Relaxed point defects in In6S7 (P21/m)

Each is one defect in a periodic cell, named by the atoms that it adds and removes. Nearby atoms may have rearranged, and its site needn't be the most stable one. Unless it was free, the lattice is the bulk crystal's, which may come from another functional.

In in place of one S atom (In37S41, charge -1), relaxed in r2SCAN:
78
Lattice="-9.1677 3.9061 0.0056 0 11.7183 0 3.6003 3.9061 -17.0132" pbc="T T T"
S -4.058 10.906 -16.566
S -4.036 18.394 -16.582
In 0.5 6.865 -16.463
In 0.491 10.747 -16.466
S -4.139 14.651 -16.5
In 0.513 14.641 -16.386
S -1.009 8.798 -15.489
S -0.96 12.658 -15.415
S -0.945 16.628 -15.439
In -5.72 8.795 -15.26
In -5.672 12.686 -15.251
In -5.682 16.574 -15.263
S 1.975 6.881 -14.417
S 2.013 10.718 -14.437
S 2.036 14.589 -14.379
In -3.605 8.807 -13.461
S -4.108 12.761 -13.155
In -1.6 14.725 -13.203
S -4.146 16.444 -13.161
In -1.331 6.729 -13.047
In -1.492 10.936 -13.025
In -4.858 6.856 -11.853
In -4.974 10.647 -11.825
In -5.027 14.595 -11.711
S 0.067 12.61 -11.502
S 0.15 4.955 -11.443
S 0.1 8.83 -11.41
In 1.712 2.972 -10.6
In 1.622 10.749 -10.559
In 1.703 6.916 -10.499
S -2.915 6.799 -9.955
S -2.952 10.767 -9.952
S -2.991 14.659 -10.018
In -1.279 4.901 -9.238
In -1.309 8.801 -9.219
In -1.335 12.692 -9.25
S -5.833 8.757 -8.659
S -5.831 12.703 -8.612
S -5.843 16.609 -8.613
S 0.251 2.91 -8.455
S 0.314 10.767 -8.382
S 0.288 6.856 -8.338
In -4.278 6.819 -7.706
In -4.294 10.743 -7.709
In -4.284 14.657 -7.711
S -2.607 4.869 -6.913
S -2.618 8.794 -6.913
S -2.613 12.71 -6.903
In -7.262 8.771 -6.548
In -7.27 12.676 -6.51
In -7.252 16.576 -6.49
S -5.808 6.836 -5.601
S -5.821 10.719 -5.616
S -5.807 14.63 -5.589
In -0.583 12.715 -5.254
In -0.556 4.893 -5.247
In -0.571 8.804 -5.241
S -1.426 6.846 -3.858
S -1.407 2.942 -3.832
In -4.154 4.875 -3.831
In -4.177 8.776 -3.818
S -1.406 10.763 -3.834
In -4.205 12.666 -3.821
S -7.551 8.837 -2.684
S -7.536 12.671 -2.689
S -7.55 4.89 -2.598
In 0.187 2.983 -1.796
In 0.165 6.855 -1.793
In 0.183 10.708 -1.793
S -4.548 2.909 -1.526
S -4.577 6.833 -1.522
S -4.568 10.724 -1.437
In -6.041 4.862 -0.561
S -1.435 4.879 -0.553
S -1.439 8.767 -0.554
S -1.374 0.933 -0.517
In -6.059 8.777 -0.538
In -6.056 12.688 -0.542

In in place of one S atom (In37S41, charge -3), relaxed in r2SCAN:
78
Lattice="-9.1677 3.9061 0.0056 0 11.7183 0 3.6003 3.9061 -17.0132" pbc="T T T"
In 0.6 6.846 -16.537
In 0.549 10.79 -16.458
S -3.971 7.007 -16.444
S -4.125 10.752 -16.412
S -3.974 14.511 -16.436
In 0.541 14.597 -16.442
S -0.834 8.83 -15.481
S -0.898 16.6 -15.513
In -5.73 8.774 -15.255
In -5.723 12.69 -15.258
S -0.989 12.66 -15.343
In -5.756 16.595 -15.048
S 2.024 6.822 -14.358
S 2.025 10.591 -14.165
S 1.956 14.788 -14.229
In -1.373 6.855 -13.319
In -1.399 10.7 -13.278
In -1.483 14.624 -13.296
S -4.15 8.776 -13.125
S -4.13 12.656 -13.128
S -4.129 16.595 -13.037
In -5.125 14.594 -11.857
In -5.037 6.845 -11.754
In -5.026 10.721 -11.773
S 0.187 4.914 -11.41
S 0.207 8.781 -11.373
S 0.184 12.695 -11.419
In 1.626 2.944 -10.579
In 1.666 6.839 -10.5
In 1.641 10.762 -10.486
S -2.993 10.738 -10.058
S -2.994 14.636 -10.077
S -2.986 6.835 -10.05
In -1.33 4.868 -9.31
In -1.324 8.785 -9.302
In -1.342 12.715 -9.305
S -5.878 16.591 -8.65
S -5.841 8.78 -8.65
S -5.884 12.681 -8.628
S 0.271 2.933 -8.424
S 0.247 6.819 -8.38
S 0.225 10.76 -8.385
In -4.281 6.807 -7.754
In -4.282 10.749 -7.755
In -4.282 14.644 -7.779
S -2.623 4.856 -7.012
S -2.63 8.791 -7.02
S -2.631 12.711 -7.007
In -7.253 8.755 -6.543
In -7.236 12.682 -6.472
In -7.256 16.596 -6.507
S -5.773 6.825 -5.637
S -5.794 10.702 -5.635
S -5.778 14.658 -5.645
In -0.596 8.817 -5.361
In -0.551 4.857 -5.294
In -0.575 12.733 -5.269
S -1.412 6.837 -4.055
S -1.422 10.76 -4.005
S -1.442 2.949 -3.9
In -4.135 4.916 -3.706
In -4.217 8.813 -3.717
In -4.364 12.714 -3.718
S -7.626 4.93 -2.654
S -7.594 8.772 -2.652
S -7.309 12.759 -2.721
In 0.252 6.884 -1.915
In 0.195 10.749 -1.844
In 0.098 2.95 -1.72
S -4.612 2.938 -1.506
S -4.77 6.841 -1.536
S -4.646 10.728 -1.516
S -1.437 1.06 -0.56
S -1.462 4.769 -0.555
In -1.328 8.751 -0.601
In -6.086 4.879 -0.489
In -6.111 12.684 -0.468
In -6.095 8.805 -0.443

In in place of one S atom (In37S41, charge +2, atomic moments summing to 0.6 μB), relaxed in r2SCAN:
78
Lattice="-9.1677 3.9061 0.0056 0 11.7183 0 3.6003 3.9061 -17.0132" pbc="T T T"
In 0.42 6.854 -16.568
In 0.448 10.759 -16.566
S -4.209 18.64 -16.454
S -4.27 10.705 -16.418
In 0.435 14.634 -16.376
S -4.257 14.65 -16.43
S -1.089 8.794 -15.585
In -5.87 8.785 -15.505
S -1.019 12.647 -15.376
S -1.02 16.647 -15.408
In -5.784 12.701 -15.194
In -5.773 16.615 -15.198
S 1.898 6.782 -14.418
S 1.832 10.742 -14.394
S 2.019 14.721 -14.36
In -2.719 8.789 -13.231
S -4.177 12.737 -13.215
S -4.142 16.503 -13.226
In -0.714 6.63 -13.111
In -0.753 10.951 -13.133
In -1.622 14.666 -13.149
In -4.811 6.915 -11.937
In -4.899 10.61 -11.905
In -5.012 14.627 -11.745
S 0.251 12.653 -11.472
S 0.269 4.936 -11.406
S 0.353 8.769 -11.339
In 1.879 2.988 -10.436
In 1.765 10.746 -10.382
In 1.858 6.847 -10.316
S -2.977 14.647 -10.071
S -2.934 6.837 -10.033
S -2.934 10.718 -10.037
In -1.304 4.901 -9.288
In -1.321 12.677 -9.311
In -1.256 8.782 -9.244
S -5.894 8.757 -8.659
S -5.872 12.662 -8.658
S -5.883 16.631 -8.665
S 0.226 2.917 -8.487
S 0.261 10.765 -8.354
S 0.245 6.824 -8.315
In -4.272 14.645 -7.759
In -4.255 6.829 -7.728
In -4.253 10.728 -7.737
S -2.628 4.87 -6.975
S -2.615 8.786 -6.96
S -2.623 12.702 -6.99
In -7.272 8.768 -6.487
In -7.269 12.668 -6.494
In -7.258 16.591 -6.493
S -5.79 14.635 -5.657
S -5.786 6.831 -5.626
S -5.809 10.718 -5.65
In -0.609 4.893 -5.274
In -0.593 8.803 -5.259
In -0.603 12.724 -5.293
S -1.47 2.946 -3.861
In -4.149 4.876 -3.869
S -1.435 10.765 -3.866
S -1.431 6.849 -3.835
In -4.163 8.807 -3.822
In -4.166 12.64 -3.817
S -7.656 4.902 -2.619
S -7.612 8.79 -2.525
S -7.601 12.71 -2.54
In 0.075 2.945 -1.803
In 0.116 6.85 -1.764
In 0.089 10.747 -1.798
S -4.7 2.889 -1.561
S -4.714 6.884 -1.524
S -4.681 10.721 -1.378
S -1.604 0.969 -0.661
In -6.12 4.868 -0.639
S -1.529 4.881 -0.476
S -1.501 8.805 -0.468
In -6.124 12.694 -0.478
In -6.147 8.79 -0.441

In in place of one S atom (In37S41, charge -2, atomic moments summing to 0.6 μB), relaxed in r2SCAN:
78
Lattice="-9.1677 3.9061 0.0056 0 11.7183 0 3.6003 3.9061 -17.0132" pbc="T T T"
In 0.595 6.842 -16.51
In 0.556 10.732 -16.466
S -4.098 10.759 -16.414
S -4.017 14.597 -16.401
In 0.548 14.675 -16.424
S -4.01 18.667 -16.423
S -0.862 8.816 -15.475
S -0.911 16.62 -15.476
S -0.935 12.687 -15.391
In -5.694 8.781 -15.25
In -5.706 12.674 -15.244
In -5.83 16.573 -14.995
S 2.039 6.811 -14.351
S 1.971 14.765 -14.255
S 2.019 10.592 -14.181
In -1.395 6.86 -13.264
In -1.405 10.718 -13.262
In -1.5 14.627 -13.263
S -4.147 8.772 -13.131
S -4.131 12.654 -13.138
S -4.159 16.592 -13.067
In -5.028 10.718 -11.77
In -5.104 14.586 -11.826
In -5.023 6.848 -11.731
S 0.185 4.909 -11.433
S 0.201 8.792 -11.399
S 0.189 12.696 -11.437
In 1.626 2.946 -10.579
In 1.655 6.843 -10.513
In 1.642 10.763 -10.491
S -2.993 6.833 -10.055
S -2.998 10.739 -10.065
S -3.002 14.638 -10.091
In -1.327 4.866 -9.324
In -1.322 8.792 -9.312
In -1.34 12.714 -9.321
S -5.861 8.779 -8.643
S -5.892 12.681 -8.631
S -5.891 16.593 -8.646
S 0.255 2.933 -8.439
S 0.227 6.823 -8.402
S 0.216 10.763 -8.398
In -4.299 6.813 -7.758
In -4.297 10.742 -7.76
In -4.303 14.644 -7.789
S -2.635 4.856 -7.03
S -2.64 8.79 -7.031
S -2.641 12.712 -7.023
In -7.247 8.755 -6.516
In -7.237 12.683 -6.469
In -7.26 16.594 -6.489
S -5.769 6.822 -5.625
S -5.793 10.709 -5.628
S -5.779 14.654 -5.642
In -0.587 4.851 -5.36
In -0.605 8.817 -5.382
In -0.612 12.732 -5.318
S -1.395 6.823 -4.071
S -1.407 10.763 -4.005
S -1.407 2.953 -3.897
In -4.214 8.799 -3.75
In -4.118 4.909 -3.719
In -4.373 12.722 -3.705
S -7.288 12.751 -2.698
S -7.592 4.928 -2.622
S -7.542 8.78 -2.61
In 0.256 6.876 -1.95
In 0.2 10.753 -1.858
In 0.128 2.952 -1.73
S -4.606 2.939 -1.488
S -4.724 6.84 -1.517
S -4.597 10.728 -1.482
In -1.355 8.737 -0.666
S -1.432 1.052 -0.536
S -1.444 4.753 -0.532
In -6.082 4.862 -0.486
In -6.082 8.826 -0.43
In -6.102 12.696 -0.445

In in place of one S atom (In37S41, charge -4, atomic moments summing to 0.6 μB), relaxed in r2SCAN:
78
Lattice="-9.1677 3.9061 0.0056 0 11.7183 0 3.6003 3.9061 -17.0132" pbc="T T T"
In 0.644 6.843 -16.511
In 0.599 10.778 -16.485
S -3.893 6.998 -16.403
S -4.05 10.75 -16.401
S -3.922 14.516 -16.42
In 0.588 14.609 -16.431
S -0.78 8.822 -15.464
S -0.848 16.598 -15.494
In -5.65 8.784 -15.255
In -5.65 12.7 -15.259
S -0.95 12.656 -15.338
In -5.701 16.61 -15.053
S 2.118 6.837 -14.321
S 2.108 10.596 -14.127
S 2.088 14.81 -14.122
In -1.426 6.858 -13.303
In -1.37 10.718 -13.277
In -1.475 14.612 -13.284
S -4.075 8.796 -13.121
S -4.076 12.66 -13.121
S -4.085 16.592 -13.032
In -5.22 14.594 -11.953
In -5.182 6.863 -11.916
In -5.101 10.729 -11.852
S 0.177 4.905 -11.386
S 0.201 8.78 -11.356
S 0.188 12.703 -11.38
In 1.615 2.951 -10.473
In 1.64 6.831 -10.459
In 1.632 10.754 -10.422
S -3.028 6.835 -10.075
S -3.033 10.737 -10.072
S -3.03 14.643 -10.088
In -1.384 4.881 -9.322
In -1.378 8.774 -9.321
In -1.395 12.712 -9.319
S -5.909 8.786 -8.66
S -5.94 16.594 -8.658
S -5.938 12.681 -8.639
S 0.187 2.936 -8.37
S 0.191 6.822 -8.354
S 0.155 10.754 -8.358
In -4.319 6.812 -7.791
In -4.316 10.741 -7.781
In -4.322 14.648 -7.802
S -2.678 4.86 -7.013
S -2.677 8.781 -7.027
S -2.685 12.713 -7.013
In -7.292 8.756 -6.528
In -7.269 12.676 -6.469
In -7.291 16.6 -6.49
S -5.8 6.827 -5.652
S -5.811 14.656 -5.657
S -5.815 10.701 -5.648
In -0.635 8.805 -5.387
In -0.602 4.859 -5.322
In -0.637 12.735 -5.331
S -1.418 6.834 -4.051
S -1.427 10.76 -4.043
S -1.43 2.944 -3.914
In -4.176 4.897 -3.727
In -4.238 8.823 -3.72
In -4.403 12.693 -3.715
S -7.563 4.919 -2.656
S -7.28 12.73 -2.721
S -7.553 8.75 -2.65
In 0.259 6.851 -1.89
In 0.228 10.75 -1.881
In 0.138 2.929 -1.724
S -4.57 2.936 -1.508
S -4.738 6.832 -1.549
S -4.635 10.723 -1.542
In -1.283 8.789 -0.589
S -1.39 1.085 -0.527
S -1.402 4.777 -0.536
In -6.037 4.871 -0.479
In -6.065 12.689 -0.469
In -6.051 8.804 -0.444

S in place of one In atom (In35S43, charge +1), loosely relaxed in r2SCAN:
78
Lattice="-9.1677 3.9061 0.0056 0 11.7183 0 3.6003 3.9061 -17.0132" pbc="T T T"
S -4.052 10.78 -16.575
In 0.503 6.873 -16.541
In 0.558 10.805 -16.496
In 0.472 14.687 -16.51
S -4.178 18.569 -16.468
S -4.095 14.66 -16.407
S -0.962 8.895 -15.638
S -0.98 12.684 -15.588
S -0.966 16.65 -15.528
In -5.763 8.751 -15.235
In -5.7 12.675 -15.236
In -5.788 16.579 -15.125
S 1.981 6.825 -14.465
S 1.969 10.688 -14.385
S 1.916 14.65 -14.41
In -1.365 6.876 -13.191
S -4.177 8.787 -13.196
In -1.401 10.776 -13.191
S -4.157 12.673 -13.171
In -1.378 14.646 -13.204
S -4.165 16.6 -13.156
In -4.99 6.845 -11.736
In -4.992 10.726 -11.741
In -4.99 14.624 -11.74
S 0.201 4.912 -11.409
S 0.218 8.814 -11.388
S 0.223 12.725 -11.374
In 1.676 2.972 -10.496
In 1.675 6.865 -10.515
In 1.682 10.77 -10.492
S -2.981 6.851 -10.034
S -2.976 10.75 -10.049
S -2.977 14.656 -10.045
In -1.314 4.909 -9.296
In -1.301 8.805 -9.275
In -1.304 12.711 -9.268
S -5.87 16.609 -8.65
S -5.858 8.797 -8.624
S -5.868 12.686 -8.638
S 0.244 2.979 -8.363
S 0.281 6.845 -8.373
S 0.25 10.757 -8.369
In -4.335 14.639 -7.756
In -4.337 6.85 -7.715
In -4.292 10.749 -7.733
S -2.671 4.884 -6.984
S -2.627 8.797 -6.984
S -2.631 12.718 -6.973
In -7.213 8.794 -6.454
In -7.255 12.608 -6.495
In -7.273 16.612 -6.513
S -5.84 6.817 -5.585
S -5.785 10.729 -5.592
S -5.865 14.623 -5.624
In -0.663 4.808 -5.367
In -0.629 8.917 -5.345
In -0.604 12.73 -5.287
In -4.344 4.714 -3.96
In -4.151 12.519 -3.854
S -1.438 2.948 -3.829
S -1.433 10.793 -3.844
S -1.513 6.96 -3.742
S -3.254 8.011 -3.112
S -7.493 4.927 -2.617
S -7.605 8.884 -2.641
S -7.572 12.72 -2.589
In 0.188 2.983 -1.813
S -4.303 6.896 -1.768
In 0.156 10.79 -1.809
S -4.606 2.927 -1.554
In 0.178 6.894 -1.646
S -4.574 10.727 -1.571
S -1.398 0.977 -0.56
In -6.117 8.893 -0.579
In -6.021 12.661 -0.577
In -6.208 4.685 -0.46
S -1.394 4.899 -0.527
S -1.357 8.785 -0.449

S in place of one In atom (In35S43, charge +3), loosely relaxed in r2SCAN:
78
Lattice="-9.1677 3.9061 0.0056 0 11.7183 0 3.6003 3.9061 -17.0132" pbc="T T T"
In 0.617 14.639 -16.71
S -4.135 14.634 -16.463
In 0.532 6.857 -16.384
In 0.531 10.727 -16.391
S -4.11 10.771 -16.4
S -4.161 18.546 -16.402
S -0.972 8.782 -15.377
S -0.908 12.861 -15.374
S -0.889 16.447 -15.354
In -5.645 8.858 -15.262
In -5.647 16.502 -15.257
In -5.72 12.661 -15.191
S 2.07 14.631 -14.45
S 2.009 6.797 -14.339
S 2.022 10.728 -14.348
In -0.277 14.638 -13.459
In -1.559 6.779 -13.253
In -1.579 10.768 -13.305
S -4.132 16.569 -13.162
S -4.173 8.755 -13.137
S -4.141 12.684 -13.127
In -5.027 6.776 -11.793
In -4.994 10.723 -11.779
In -4.948 14.64 -11.767
S 0.115 4.717 -11.555
S 0.129 8.814 -11.479
S 0.103 12.838 -11.484
In 1.649 6.879 -10.674
In 1.636 10.755 -10.738
In 1.767 2.962 -10.41
S -3.006 6.788 -10.074
S -2.982 10.747 -10.063
S -3.094 14.644 -9.953
In -1.36 8.743 -9.394
In -1.409 4.838 -9.331
In -1.415 12.742 -9.304
S 0.272 6.73 -8.563
S -5.836 8.735 -8.649
S 0.324 10.805 -8.529
S -5.876 12.594 -8.514
S -5.852 16.687 -8.496
S 0.234 2.95 -8.415
In -4.217 10.705 -7.752
In -4.2 6.84 -7.705
In -4.328 14.638 -7.612
S -2.5 8.784 -7.081
S -2.592 12.699 -6.96
S -2.596 4.856 -6.95
In -7.523 8.793 -6.789
In -7.525 16.332 -6.686
In -7.508 12.876 -6.636
S -5.584 10.446 -5.557
S -5.916 14.626 -5.581
S -5.591 7.146 -5.506
In -0.612 4.903 -5.193
In -0.726 8.78 -5.173
In -0.649 12.73 -5.186
S -4.85 8.813 -4.533
S -1.406 2.951 -3.793
S -1.478 6.824 -3.806
S -1.408 10.769 -3.778
In -4.231 4.93 -3.672
In -4.165 12.728 -3.716
S -7.641 8.8 -2.575
S -7.559 12.682 -2.568
S -7.502 4.93 -2.522
In 0.133 6.84 -1.761
In 0.255 10.758 -1.771
In 0.174 2.959 -1.716
S -4.642 10.748 -1.563
S -4.583 6.874 -1.376
S -4.637 2.852 -1.329
In -6.047 8.824 -0.583
S -1.398 0.984 -0.512
S -1.459 4.852 -0.455
S -1.424 8.734 -0.491
In -6.042 4.91 -0.425
In -6.088 12.604 -0.442

S in place of one In atom (In35S43, charge -1), loosely relaxed in r2SCAN:
78
Lattice="-9.1677 3.9061 0.0056 0 11.7183 0 3.6003 3.9061 -17.0132" pbc="T T T"
In 0.466 10.733 -16.459
In 0.449 6.841 -16.448
S -4.153 10.721 -16.438
S -4.159 14.635 -16.441
S -4.176 18.541 -16.447
In 0.424 14.615 -16.337
S -1.043 12.651 -15.454
S -0.998 8.791 -15.423
S -1.009 16.623 -15.405
In -5.726 8.783 -15.257
In -5.738 12.687 -15.256
In -5.717 16.565 -15.276
S 1.977 6.818 -14.404
S 1.976 10.733 -14.393
S 1.993 14.623 -14.394
S -4.158 8.743 -13.178
In -1.36 10.705 -13.171
S -4.159 12.666 -13.192
S -4.128 16.547 -13.201
In -1.378 6.82 -13.149
In -1.395 14.598 -13.105
In -4.944 6.767 -11.771
In -4.986 10.705 -11.801
In -4.968 14.62 -11.774
S 0.275 4.853 -11.411
S 0.292 8.795 -11.396
S 0.292 12.674 -11.35
In 1.764 2.932 -10.494
In 1.724 6.826 -10.53
In 1.77 10.727 -10.438
S -2.92 6.796 -10.07
S -2.903 10.726 -10.131
S -2.928 14.621 -10.052
In -1.26 4.861 -9.295
In -1.244 8.754 -9.302
In -1.256 12.689 -9.293
S -5.802 8.691 -8.779
S -5.837 12.692 -8.673
S -5.836 16.543 -8.601
S 0.314 2.933 -8.382
S 0.327 6.803 -8.399
S 0.291 10.704 -8.359
In -4.176 10.7 -7.901
In -4.231 6.785 -7.741
In -4.226 14.623 -7.706
S -2.565 4.861 -6.982
S -2.578 8.764 -7.036
S -2.546 12.659 -7.009
In -7.325 8.605 -6.705
In -7.347 12.844 -6.581
In -7.096 16.579 -6.361
S -5.862 10.676 -5.962
S -5.732 6.866 -5.62
S -5.725 14.563 -5.58
In -0.501 12.707 -5.277
In -0.492 4.888 -5.195
In -0.641 8.767 -5.249
S -5.044 10.248 -4.198
S -1.405 2.916 -3.871
S -1.367 10.764 -3.858
In -4.066 5.063 -3.782
S -1.439 6.827 -3.841
In -3.779 12.497 -3.525
S -7.583 4.877 -2.564
S -7.591 12.673 -2.554
S -7.695 8.751 -2.541
In 0.083 2.885 -1.719
In 0.099 6.843 -1.721
In 0.144 10.723 -1.744
S -4.654 2.944 -1.467
S -4.6 6.829 -1.507
S -4.555 10.755 -1.381
In -6.043 8.766 -0.604
S -1.475 0.988 -0.543
In -6.06 4.919 -0.51
S -1.512 4.868 -0.502
S -1.475 8.745 -0.528
In -6.068 12.689 -0.502

S in place of one In atom (In35S43, charge -3), loosely relaxed in r2SCAN:
78
Lattice="-9.1677 3.9061 0.0056 0 11.7183 0 3.6003 3.9061 -17.0132" pbc="T T T"
In 0.564 14.738 -16.723
In 0.656 10.664 -16.581
In 0.548 6.86 -16.487
S -4.225 10.561 -16.505
S -4.147 14.839 -16.498
S -3.978 18.58 -16.537
S -2.163 12.394 -15.613
S -0.876 8.824 -15.47
S -0.865 16.586 -15.484
In -5.63 16.582 -15.364
In -5.672 8.806 -15.323
In -5.588 12.651 -15.284
S -0.202 12.767 -15.276
S 2.027 6.834 -14.446
S 2.164 10.677 -14.447
S 2.219 14.65 -14.429
In -1.633 10.771 -13.328
In -1.595 14.57 -13.348
In -1.494 6.83 -13.242
S -4.166 8.82 -13.127
S -4.145 16.565 -13.147
S -4.267 12.634 -13.033
In -5.196 6.819 -11.954
In -5.161 14.658 -11.813
In -5.107 10.676 -11.669
S 0.101 4.861 -11.437
S 0.143 8.793 -11.413
S 0.137 12.731 -11.394
In 1.529 6.826 -10.563
In 1.604 2.94 -10.5
In 1.571 10.775 -10.494
S -3.039 6.846 -10.106
S -3.06 14.638 -10.083
S -3.05 10.741 -10.032
In -1.425 4.899 -9.285
In -1.386 8.761 -9.3
In -1.379 12.725 -9.297
S -5.847 8.751 -8.71
S -5.904 12.713 -8.66
S -6.003 16.605 -8.702
S 0.191 2.988 -8.386
S 0.216 6.81 -8.394
S 0.153 10.732 -8.394
In -4.315 6.764 -7.782
In -4.351 14.705 -7.769
In -4.322 10.753 -7.738
S -2.715 4.877 -7.009
S -2.664 8.77 -6.995
S -2.651 12.73 -6.996
In -7.314 8.757 -6.674
In -7.281 12.687 -6.494
In -7.268 16.591 -6.479
S -5.846 6.834 -5.677
S -5.848 10.719 -5.681
S -5.846 14.644 -5.645
In -0.652 8.792 -5.32
In -0.623 12.732 -5.326
In -0.128 4.925 -4.827
S -1.393 10.775 -3.904
S -1.368 2.947 -3.828
In -4.022 4.969 -3.758
S -1.382 6.869 -3.814
In -4.127 12.583 -3.685
In -4.524 8.761 -3.488
S -7.587 8.833 -2.76
S -7.464 12.764 -2.7
S -7.483 4.883 -2.649
In 0.299 2.949 -1.84
In 0.298 6.922 -1.801
In 0.218 10.753 -1.822
S -4.694 10.798 -1.565
S -4.499 2.936 -1.528
S -4.506 6.749 -1.509
S -1.372 8.868 -0.683
S -1.436 0.9 -0.634
S -1.323 4.857 -0.557
In -5.972 4.919 -0.538
In -6.02 12.707 -0.523

S in place of one In atom (In35S43, charge -5), loosely relaxed in r2SCAN:
78
Lattice="-9.1677 3.9061 0.0056 0 11.7183 0 3.6003 3.9061 -17.0132" pbc="T T T"
In 0.644 6.844 -16.425
In 0.663 14.647 -16.367
In 0.669 10.738 -16.335
S -3.953 10.751 -16.329
S -3.93 14.64 -16.32
S -3.931 18.571 -16.336
S -0.827 8.774 -15.383
S -0.82 12.692 -15.354
S -0.823 16.618 -15.392
In -5.536 8.818 -15.22
In -5.537 12.679 -15.239
In -5.531 16.582 -15.238
S 2.179 6.842 -14.294
S 2.214 10.734 -14.271
S 2.232 14.648 -14.29
In -1.501 6.811 -13.204
In -1.535 10.74 -13.178
In -1.478 14.642 -13.172
S -4.08 8.783 -13.107
S -4.05 12.689 -13.146
S -4.039 16.574 -13.148
In -5.156 6.794 -11.89
In -5.178 10.761 -11.89
In -5.12 14.631 -11.852
S 0.158 4.91 -11.418
S 0.179 8.816 -11.423
S 0.165 12.681 -11.405
In 1.583 2.939 -10.49
In 1.605 6.86 -10.418
In 1.648 10.75 -10.393
S -3.094 6.785 -10.176
S -3.113 10.807 -10.183
S -3.096 14.641 -10.065
In -1.457 8.82 -9.452
In -1.444 4.879 -9.321
In -1.449 12.688 -9.322
S -6.055 8.789 -8.84
S -6.114 12.725 -8.677
S -6.009 16.565 -8.743
S 0.079 2.926 -8.415
S 0.063 6.832 -8.397
S 0.085 10.77 -8.386
In -4.436 6.845 -7.864
In -4.52 10.771 -7.852
In -4.457 14.599 -7.709
S -2.789 8.818 -7.322
S -2.773 4.887 -7.015
S -2.751 12.664 -7.006
In -7.492 8.782 -6.699
In -7.332 16.544 -6.53
In -7.702 12.745 -6.358
S -6.034 6.883 -5.822
S -6.166 10.739 -5.808
S -5.989 14.595 -5.636
In -0.702 4.761 -5.34
In -0.646 12.807 -5.335
In -1.259 8.796 -5.117
S -3.66 8.788 -4.27
In -3.963 6.085 -3.987
In -4.019 11.473 -3.999
S -1.407 2.919 -3.811
S -1.075 6.638 -3.744
S -1.131 10.95 -3.738
S -7.39 4.916 -2.515
S -7.398 8.754 -2.483
S -7.409 12.692 -2.514
In 0.252 2.925 -1.727
In -8.809 14.67 -1.662
In -8.803 10.725 -1.637
S -4.419 2.927 -1.505
S -4.454 6.834 -1.355
S -4.501 10.712 -1.368
In -5.809 12.743 -0.55
In -5.816 4.839 -0.536
In -5.883 8.753 -0.466
S -1.29 0.982 -0.428
S -1.313 4.884 -0.431
S -1.282 8.787 -0.446

S in place of one In atom (In35S43, charge -2, atomic moments summing to 0.7 μB), loosely relaxed in r2SCAN:
78
Lattice="-9.1677 3.9061 0.0056 0 11.7183 0 3.6003 3.9061 -17.0132" pbc="T T T"
In 0.569 14.715 -16.701
In 0.675 10.699 -16.575
S -4 18.578 -16.566
In 0.53 6.863 -16.524
S -4.253 10.554 -16.525
S -4.145 14.845 -16.526
S -2.203 12.343 -15.695
S -0.887 8.852 -15.555
S -0.883 16.573 -15.553
In -5.614 16.567 -15.357
In -5.68 8.817 -15.323
In -5.585 12.655 -15.282
S -0.256 12.759 -15.298
S 2.004 6.846 -14.471
S 2.217 14.646 -14.473
S 2.167 10.675 -14.449
In -1.652 10.77 -13.358
In -1.471 6.841 -13.258
In -1.575 14.585 -13.337
S -4.178 8.82 -13.126
S -4.144 16.568 -13.131
S -4.268 12.644 -13.022
In -5.152 6.821 -11.906
In -5.109 14.659 -11.744
In -5.075 10.683 -11.644
S 0.105 4.87 -11.458
S 0.151 8.783 -11.437
S 0.137 12.734 -11.41
In 1.545 6.83 -10.579
In 1.594 2.942 -10.522
In 1.558 10.771 -10.539
S -3.011 6.833 -10.076
S -3.022 10.742 -10.023
S -3.043 14.646 -10.044
In -1.382 4.899 -9.281
In -1.347 8.767 -9.304
In -1.343 12.717 -9.291
S -5.813 8.749 -8.661
S -5.865 12.698 -8.582
S -5.932 16.629 -8.6
S 0.219 2.983 -8.397
S 0.249 6.81 -8.406
S 0.196 10.74 -8.409
In -4.27 6.79 -7.734
In -4.297 10.741 -7.718
In -4.317 14.696 -7.722
S -2.647 4.888 -6.967
S -2.62 8.782 -6.989
S -2.621 12.718 -6.986
In -7.261 8.768 -6.627
In -7.223 12.677 -6.417
In -7.196 16.609 -6.384
S -5.773 6.887 -5.559
S -5.781 10.685 -5.596
S -5.789 14.643 -5.573
In -0.626 8.798 -5.32
In -0.6 12.715 -5.34
In -0.318 4.927 -5.016
S -1.387 2.938 -3.862
S -1.402 10.766 -3.921
In -3.995 4.925 -3.832
S -1.404 6.877 -3.833
In -4.068 12.631 -3.766
In -5.138 8.73 -3.14
S -7.711 8.816 -2.793
S -7.491 4.883 -2.689
S -7.462 12.753 -2.729
In 0.219 10.747 -1.852
In 0.21 2.884 -1.83
In 0.243 6.96 -1.799
S -4.53 2.939 -1.567
S -4.465 6.742 -1.583
S -4.62 10.797 -1.64
S -1.457 0.902 -0.662
S -1.387 8.874 -0.682
In -6.016 4.926 -0.582
S -1.339 4.877 -0.581
In -6.048 12.7 -0.566
